CdSr2MoO5 (Immm)

This crystal was modelled from BaSr2RhO5 (Immm; itself a constructed crystal) by replacing Ba by Cd, then replacing Rh by Mo.

r2SCAN: meta-GGA DFT (VASP), gave the structure
PBEsol: plane-wave DFT (VASP), relaxed for itself
SevenNet-0: machine-learned potential, relaxed for itself
vdW-DF2: plane-wave DFT (VASP), relaxed for itself

Computing times, on virtual CPUs of a shared Intel Xeon server
Method | k-points | One run
r2SCAN (VASP) | 9×9×9 | 3.3 min on 6 CPUs
PBEsol (VASP) | 9×9×9 | 4.8 min on 2 CPUs
vdW-DF2 (VASP) | 9×9×9 | 2.9 min on 4 CPUs
LAK (VASP) | 9×9×9 | 5.7 min on 4 CPUs
SevenNet-0 | n/a | under 1 s on 1 CPU
One run is the wall time to compute the 9-atom cell from scratch, at fixed geometry with those k-points, plus any analysis of its bands, orbitals and charges, which differs between methods.

A machine-learned potential finds that this structure, once disturbed, distorts and gains at least 15 meV per atom. vdW-DF2 is the second nonlocal van der Waals functional, made for molecules. vdW-DF2 typically makes a semiconductor's gap 1.0 eV too narrow.

data_CdSr2MoO5
_symmetry_space_group_name_H-M 'Immm'
_symmetry_Int_Tables_number 71
_cell_length_a 3.997
_cell_length_b 6.738
_cell_length_c 10.709
_cell_angle_alpha 90
_cell_angle_beta 90
_cell_angle_gamma 90
loop_
_atom_site_label
_atom_site_fract_x
_atom_site_fract_y
_atom_site_fract_z
O1 0 0.5 0
O2 0 0.192 0.3695
Sr1 0 0.5 0.2396
Mo1 0 0 0.5
Cd1 0 0 0

Property | r2SCAN | PBEsol | SevenNet-0 | vdW-DF2
Band gap (eV) | 0.75 | 0.57 | n/a | 0.73
Formation energy (eV/atom) | −2.320 | −2.189 | n/a | −2.514
Volume per atom (Å³) | 16.02 | 15.71 | 16.20 | 17.15
Harmonic-mean electron mass (m_e) | 1.233 | 1.133 | n/a | 1.312
Harmonic-mean hole mass (m_e) | n/a | n/a | n/a | 0.69

In r2SCAN the gap is indirect; the valence edge is mainly Cd s and O p; the conduction edge is mainly Mo d and O p.

At 0 K, SevenNet-0 finds it unstable, with imaginary vibration at the zone centre (down to 209i cm⁻¹).